Relaxed point defects in BaO2 (I4/mmm)

Each is one defect in a periodic cell, named by the atoms that it adds and removes. Nearby atoms may have rearranged, and its site needn't be the most stable one. Unless it was free, the lattice is the bulk crystal's, which may come from another functional.

As in place of one O atom (AsBa36O71, charge +1), relaxed in r2SCAN:
108
Lattice="0 -11.4314 -6.8575 -11.4314 0 -6.8575 11.4314 0 -6.8575" pbc="T T T"
As -0.075 -11.133 -18.215
O -3.586 -11.426 -17.881
O 3.651 -11.393 -17.903
O -0.018 -7.727 -17.852
Ba -2.142 -9.26 -16.972
Ba 2.102 -9.303 -17.022
O -0.039 -11.296 -16.505
O -3.838 -11.423 -16.409
O -0.005 -7.545 -16.372
O -5.665 -9.512 -14.479
O -1.918 -9.504 -14.459
O 1.912 -9.495 -14.481
O 5.71 -9.529 -14.474
O -1.902 -5.726 -14.469
O 1.894 -5.711 -14.469
Ba -7.602 -11.423 -13.755
Ba 0.005 -11.414 -13.754
Ba 3.829 -11.426 -13.752
Ba -3.811 -11.427 -13.688
Ba -3.833 -7.571 -13.687
Ba 0.006 -7.564 -13.692
Ba 3.832 -7.595 -13.699
Ba -0.033 -3.704 -13.676
O 2.046 -1.887 -13.104
O -9.549 -9.607 -13.01
O 9.582 -9.636 -12.97
O -5.726 -9.531 -12.985
O -1.93 -9.482 -12.979
O 1.932 -9.501 -12.999
O 5.722 -9.525 -12.981
O -5.738 -5.707 -12.988
O -1.915 -5.667 -12.976
O 1.934 -5.703 -12.975
O 5.729 -5.721 -12.991
O -0.33 -1.289 -11.858
O 0.01 -11.426 -11.237
O -3.834 -11.423 -11.053
O 3.835 -11.427 -11.083
O 3.805 -7.625 -11.05
O -7.607 -3.807 -11.087
O -3.804 -3.8 -11.057
O 3.813 -3.823 -11.062
O 7.601 -3.804 -11.051
O -7.575 -7.561 -11.037
O -3.808 -7.632 -11.04
O -0.009 -7.647 -11.035
O 7.56 -7.542 -11.03
O -0.024 -3.999 -11.001
Ba -1.921 -9.533 -10.361
Ba 1.919 -9.519 -10.369
Ba -5.682 -9.529 -10.299
Ba 5.675 -9.529 -10.318
Ba -1.911 -5.773 -10.278
Ba 1.895 -5.766 -10.287
Ba -9.529 -5.651 -10.28
Ba -5.701 -5.705 -10.325
Ba 5.674 -5.691 -10.307
Ba 9.528 -5.641 -10.29
Ba 1.972 -2.059 -10.312
Ba -5.735 -1.894 -10.321
Ba 5.713 -1.889 -10.317
Ba -2.05 -2.065 -10.048
O 0.017 -11.428 -9.781
O -3.813 -11.406 -9.563
O 3.815 -7.662 -9.559
O -3.881 -3.885 -9.562
O -7.599 -3.794 -9.596
O 3.817 -3.83 -9.567
O 7.574 -3.813 -9.564
O 3.814 -0.004 -9.566
O -3.814 -7.668 -9.549
O -0.004 -7.674 -9.542
O -7.534 -7.524 -9.544
O 7.51 -7.505 -9.537
O 0.009 -3.8 -9.524
O -9.457 -1.974 -7.736
O 1.881 -1.895 -7.678
O -1.882 -9.534 -7.599
O 1.929 -9.493 -7.637
O -5.677 -5.735 -7.626
O -1.902 -5.719 -7.592
O 1.899 -5.728 -7.599
O 5.701 -5.71 -7.622
O -5.665 -1.902 -7.632
O -1.906 -1.908 -7.561
O 5.688 -1.903 -7.63
O 9.477 -1.908 -7.526
Ba -3.812 -7.641 -6.882
Ba 3.822 -7.621 -6.889
Ba -7.609 -3.823 -6.921
Ba 3.819 -3.819 -6.885
Ba 7.645 -3.781 -6.948
Ba 7.669 -0.047 -6.898
Ba 0.009 -7.656 -6.83
Ba -3.817 -3.828 -6.823
Ba 0.005 -3.834 -6.844
O 1.914 -1.909 -6.19
O -1.9 -5.759 -6.099
O 1.906 -5.746 -6.105
O -5.717 -1.893 -6.138
O -1.903 -1.911 -6.079
O 5.736 -1.895 -6.138
O -0.005 -3.813 -4.187
Ba 1.926 -1.92 -3.555
Ba -1.951 -1.925 -3.36
O 0.022 -3.767 -2.693
O 3.782 0 -2.733
Ba 0.03 -0.105 -0.546

Na in place of one Ba atom (Ba15NaO32, charge -1), relaxed in r2SCAN:
48
Lattice="0 -7.6209 -6.8575 -7.6209 0 -6.8575 7.6209 0 -6.8575" pbc="T T T"
Ba 1.901 -5.746 -17.173
O 0.004 -3.86 -16.403
O -1.912 -5.725 -14.465
O 1.914 -5.73 -14.465
Ba -3.8 -3.808 -13.709
Ba 0.001 -3.784 -13.719
Ba 3.791 -3.805 -13.709
Na 0.026 -0.226 -13.532
O -5.72 -5.754 -12.982
O -1.916 -5.727 -12.971
O 1.92 -5.73 -12.972
O 5.694 -5.718 -12.977
O -1.842 -1.887 -12.968
O 1.853 -1.887 -12.963
O 0.001 -3.857 -11.032
O -3.812 -3.817 -11.031
O 3.802 -3.815 -11.033
O -0.002 -0.006 -11.043
Ba 1.896 -5.751 -10.262
Ba -1.895 -5.748 -10.256
Ba 5.721 -5.743 -10.319
Ba -1.894 -1.912 -10.3
Ba 1.895 -1.908 -10.3
O -3.826 -3.809 -9.541
O 0.004 -3.811 -9.542
O 3.819 -3.813 -9.542
O -3.783 -0.022 -9.543
O -0.004 -0.012 -9.543
O 3.789 -0.022 -9.544
O -1.982 -5.66 -7.609
O 1.977 -5.675 -7.611
O -5.753 -1.899 -7.598
O -1.911 -1.931 -7.605
O 1.91 -1.923 -7.605
O 5.741 -1.921 -7.601
Ba 0.005 -3.934 -6.862
Ba -3.886 -0.009 -6.862
Ba 0.001 -0.026 -6.86
Ba 3.9 -0.014 -6.862
O -1.911 -1.937 -6.112
O 1.906 -1.926 -6.112
O 0.005 -3.808 -4.177
O -3.782 -0.021 -4.176
O -0.004 -0.003 -4.191
O 3.791 -0.025 -4.175
Ba -1.886 -1.903 -3.408
Ba 1.885 -1.898 -3.406
O -0.004 -0.004 -2.688

Rb in place of one Ba atom (Ba15O32Rb, charge -1), relaxed in r2SCAN:
48
Lattice="0 -7.6209 -6.8575 -7.6209 0 -6.8575 7.6209 0 -6.8575" pbc="T T T"
O 0.004 -7.617 -17.855
O -3.805 -7.617 -16.403
O 3.808 -7.618 -16.403
O 0.007 -3.82 -16.404
O -1.898 -5.718 -14.465
O 1.91 -5.717 -14.466
Ba -3.872 -7.617 -13.719
Ba -0.001 -3.747 -13.721
O -5.651 -5.654 -12.975
O -1.901 -5.72 -12.973
O 1.908 -5.715 -12.975
O 5.654 -5.65 -12.974
O -1.964 -1.968 -12.973
O 1.974 -1.971 -12.974
O -0.002 -7.616 -11.076
O -3.809 -3.818 -11.035
O -0.002 -3.813 -11.036
O 3.813 -3.813 -11.037
Ba -5.722 -5.725 -10.306
Ba -1.897 -5.724 -10.276
Ba 1.903 -5.723 -10.279
Ba 5.727 -5.723 -10.305
Ba -1.894 -1.899 -10.305
Ba 1.901 -1.896 -10.305
O -3.806 -3.805 -9.546
O 0.006 -3.81 -9.546
O 3.814 -3.809 -9.548
O -0.001 -0.004 -9.507
O -1.968 -5.651 -7.608
O 1.972 -5.654 -7.609
O -5.648 -1.972 -7.609
O 5.656 -1.967 -7.607
O -1.905 -1.905 -7.608
O 1.905 -1.902 -7.608
Ba 0.007 -3.875 -6.863
Ba -3.808 -3.809 -6.862
Ba 3.812 -3.811 -6.864
Ba 0.003 0 -6.863
Ba 3.878 -0.007 -6.863
O -1.903 -1.906 -6.117
O 1.903 -1.904 -6.116
O -0.002 -3.803 -4.179
O -3.8 -0.003 -4.178
O 3.813 -0.004 -4.178
Ba -1.896 -1.899 -3.418
Ba 1.9 -1.898 -3.421
O 0.005 -0.005 -2.728
Rb 0.002 -0.001 -0.004

P in place of one O atom (Ba16O31P, charge -1), loosely relaxed in r2SCAN:
48
Lattice="0 -7.6209 -6.8575 -7.6209 0 -6.8575 7.6209 0 -6.8575" pbc="T T T"
P 0.142 -7.484 -17.961
O -0.024 -3.886 -16.404
O -1.917 -5.745 -14.477
O 1.887 -5.734 -14.492
Ba 0 -7.619 -13.757
Ba 3.765 -3.856 -13.72
Ba -0.077 -3.715 -13.73
O 5.659 -5.709 -13.064
O 1.911 -1.96 -13.065
O -5.67 -5.67 -13.045
O -1.942 -5.693 -12.993
O 1.894 -5.727 -13.004
O -0.852 -0.853 -11.86
O 3.768 -3.851 -11.063
O -3.787 -3.787 -11.072
O -0.083 -3.882 -11.029
Ba -1.933 -5.752 -10.365
Ba 1.88 -5.742 -10.373
Ba 5.581 -5.707 -10.26
Ba -5.606 -5.605 -10.279
Ba 1.912 -2.038 -10.262
Ba 5.668 -1.953 -10.183
Ba -2.042 -2.041 -10.02
O 3.76 -3.859 -9.578
O -3.848 -3.848 -9.58
O -0.005 -3.912 -9.538
O -0.165 -0.166 -9.528
O -3.913 -0.005 -9.538
O 3.734 -0.024 -9.546
O -1.958 -5.682 -7.699
O 1.941 -5.679 -7.678
O -5.682 -1.959 -7.699
O 1.878 -1.915 -7.62
O 5.653 -1.967 -7.544
O -1.945 -1.944 -7.511
Ba 0.012 -7.609 -7.211
Ba 3.814 -3.809 -6.944
Ba 3.907 -0.076 -6.871
Ba -0.014 -3.863 -6.789
Ba -3.862 -0.013 -6.79
O 1.928 -1.943 -6.136
O -1.944 -1.943 -6.028
O -0.008 -0.008 -4.302
O -0.038 -3.711 -4.165
O 3.74 -0.084 -4.172
O -3.712 -0.038 -4.164
Ba 1.869 -1.932 -3.506
O -0.014 -0.013 -2.831

P in place of one O atom (Ba16O31P, charge +1), loosely relaxed in r2SCAN:
48
Lattice="0 -7.6209 -6.8575 -7.6209 0 -6.8575 7.6209 0 -6.8575" pbc="T T T"
P 0.014 -7.607 -18.144
O 3.802 -7.617 -16.386
O 0.004 -3.82 -16.386
O -1.9 -5.755 -14.499
O 1.886 -5.734 -14.476
Ba 0.018 -7.604 -13.74
Ba 3.777 -3.844 -13.682
Ba -0.075 -3.697 -13.727
O -5.762 -5.761 -13.063
O 5.781 -5.769 -12.983
O -1.915 -5.705 -13.019
O 1.906 -5.715 -12.995
O 1.851 -1.839 -12.982
O -0.944 -0.938 -11.927
O 3.767 -3.854 -11.043
O -3.811 -3.811 -11.032
O -0.095 -3.755 -11.01
Ba -1.924 -5.763 -10.393
Ba 1.863 -5.758 -10.396
Ba -5.6 -5.6 -10.194
Ba 5.511 -5.61 -10.215
Ba 2.011 -2.111 -10.215
Ba 5.682 -1.939 -10.188
Ba -2.09 -2.09 -9.953
O -0.039 -0.04 -9.756
O 3.752 -3.869 -9.557
O -3.873 -3.873 -9.541
O -0.026 -3.931 -9.529
O -3.931 -0.026 -9.528
O 1.988 -5.632 -7.689
O -1.951 -5.675 -7.61
O -5.676 -1.95 -7.609
O 5.653 -1.968 -7.575
O 1.867 -1.9 -7.641
O -1.91 -1.909 -7.493
Ba 0.045 -7.575 -7.345
Ba 3.821 -3.8 -6.895
Ba 3.924 -0.075 -6.869
Ba 0 -3.841 -6.801
Ba -3.842 0 -6.801
O 1.917 -1.915 -6.161
O -1.933 -1.932 -6.014
O -0.018 -0.018 -4.355
O 3.863 -0.095 -4.153
O -0.019 -3.952 -4.149
O -3.953 -0.02 -4.149
Ba 1.857 -1.925 -3.536
O -0.017 -0.017 -2.899

P in place of one O atom (Ba16O31P, atomic moments summing to 0.6 μB), loosely relaxed in r2SCAN:
48
Lattice="0 -7.6209 -6.8575 -7.6209 0 -6.8575 7.6209 0 -6.8575" pbc="T T T"
P 0.055 -7.572 -18.008
O -0.016 -3.891 -16.399
O -1.915 -5.742 -14.487
O 1.879 -5.731 -14.484
Ba 0.001 -7.608 -13.752
Ba 3.766 -3.852 -13.705
Ba -0.084 -3.688 -13.722
O 5.731 -5.756 -13.05
O -5.729 -5.726 -13.054
O 1.898 -1.892 -13.054
O -1.93 -5.693 -13.004
O 1.896 -5.722 -12.999
O -0.818 -0.984 -11.891
O 3.761 -3.856 -11.057
O -3.814 -3.81 -11.059
O -0.09 -3.863 -11.025
Ba -1.936 -5.766 -10.375
Ba 1.87 -5.755 -10.389
Ba 1.964 -2.077 -10.254
Ba -5.62 -5.61 -10.242
Ba 5.549 -5.638 -10.24
Ba 5.668 -1.945 -10.187
Ba -2.086 -2.084 -9.988
O -3.872 -3.876 -9.568
O 3.745 -3.864 -9.571
O -0.157 -0.125 -9.593
O 0.002 -3.908 -9.536
O -3.9 0 -9.546
O 3.711 -0.019 -9.549
O -1.97 -5.672 -7.683
O 1.96 -5.661 -7.686
O -5.669 -1.964 -7.689
O 5.646 -1.956 -7.567
O 1.862 -1.912 -7.636
O -1.934 -1.932 -7.506
Ba 0.017 -7.591 -7.281
Ba 3.815 -3.798 -6.917
Ba 3.902 -0.075 -6.885
Ba -0.014 -3.844 -6.808
Ba -3.845 -0.008 -6.81
O 1.916 -1.925 -6.153
O -1.942 -1.941 -6.025
O -0.015 -0.018 -4.323
O -0.028 -3.795 -4.168
O 3.808 -0.095 -4.176
O -3.799 -0.024 -4.173
Ba 1.857 -1.929 -3.519
O -0.016 -0.015 -2.858

Ge in place of one O atom (Ba16GeO31, charge -2), loosely relaxed in r2SCAN:
48
Lattice="0 -7.6209 -6.8575 -7.6209 0 -6.8575 7.6209 0 -6.8575" pbc="T T T"
Ba -2.06 -5.66 -16.885
O 0.009 -3.984 -16.462
O -3.92 -7.576 -16.376
O 3.633 -7.604 -16.432
O 1.711 -5.693 -14.562
O -1.987 -5.755 -14.408
Ba -0.047 -3.606 -13.76
O 1.96 -5.8 -13.092
O -5.461 -5.47 -13.134
O -1.821 -5.655 -12.942
O -1.302 -1.264 -12.248
O 7.11 -6.159 -11.989
O 1.441 -0.52 -11.997
Ge -0.186 -0.173 -11.451
O 0.012 -7.583 -11.299
O 3.735 -3.88 -11.157
O -3.828 -3.833 -11.135
O -3.592 -7.607 -11.011
O -0.022 -3.765 -11.012
Ba 1.86 -5.757 -10.468
Ba -5.723 -5.72 -10.489
Ba -1.939 -5.714 -10.282
Ba 5.658 -1.968 -10.348
Ba -5.71 -1.936 -10.289
Ba -2.116 -2.119 -9.993
Ba 1.961 -2.051 -10.031
O -3.951 -3.953 -9.66
O 3.726 -3.889 -9.663
O -0.21 -0.211 -9.67
O 0.043 -3.913 -9.525
O 5.66 -2.002 -7.857
O -2.048 -5.685 -7.653
O 1.893 -5.728 -7.718
O -5.678 -2.037 -7.661
O 1.892 -1.962 -7.555
O -1.963 -1.974 -7.546
Ba -3.903 -3.91 -7.031
Ba -0.022 -0.031 -6.956
Ba 3.909 -3.721 -6.925
Ba 4.048 -0.066 -6.889
Ba -0.101 -4.039 -6.773
Ba -4.031 -0.101 -6.767
O -2.029 -2.018 -6.076
O 1.968 -1.84 -6.084
O 0.023 -3.568 -4.176
O 3.853 -0.026 -4.147
O -0.021 -0.026 -2.99
Ba -0.032 -0.058 -0.622

Ge in place of one O atom (Ba16GeO31), loosely relaxed in r2SCAN:
48
Lattice="0 -7.6209 -6.8575 -7.6209 0 -6.8575 7.6209 0 -6.8575" pbc="T T T"
Ba 1.777 -5.828 -17.313
Ba -2.035 -5.676 -16.89
O -3.99 -7.534 -16.389
O -0.067 -3.822 -16.364
O 1.875 -5.743 -14.551
O -1.862 -5.639 -14.42
Ba 0.023 -7.588 -13.817
Ba 4.023 -7.404 -13.706
Ba -3.687 -3.7 -13.654
Ba 0.234 -3.572 -13.703
O 1.917 -5.703 -13.066
O -5.584 -5.584 -13.117
O -1.808 -5.655 -12.944
O -1.731 -1.697 -12.492
O 1.062 -0.993 -12.277
O 6.67 -6.528 -12.242
Ge -0.472 -0.468 -11.652
O -3.941 -3.945 -11.094
O 3.798 -3.821 -11.091
O -0.091 -3.665 -10.977
Ba 1.894 -5.724 -10.5
Ba -1.963 -5.745 -10.318
Ba -5.741 -1.963 -10.308
Ba 1.942 -2.036 -10.042
Ba -2.274 -2.266 -9.885
O -0.375 -0.389 -9.874
O -4.103 -4.119 -9.633
O 3.841 -3.774 -9.595
O 0.076 -3.986 -9.528
O 3.783 -0.061 -9.514
O -1.961 -5.481 -7.755
O -5.435 -1.988 -7.754
O 2.195 -5.421 -7.735
O 1.991 -1.856 -7.563
Ba 0.332 -7.247 -7.55
O -1.859 -1.864 -7.499
O 6.019 -1.599 -7.12
Ba -3.805 -3.833 -6.967
Ba -0.057 -3.859 -6.799
Ba -3.877 -0.069 -6.81
O 1.965 -1.82 -6.086
O -1.995 -1.992 -6.047
O -0.059 -0.067 -4.46
O -0.073 -3.805 -4.138
O -3.826 -0.07 -4.145
O 3.957 -0.083 -4.121
Ba -1.916 -1.911 -3.534
O -0.011 -0.017 -3.01
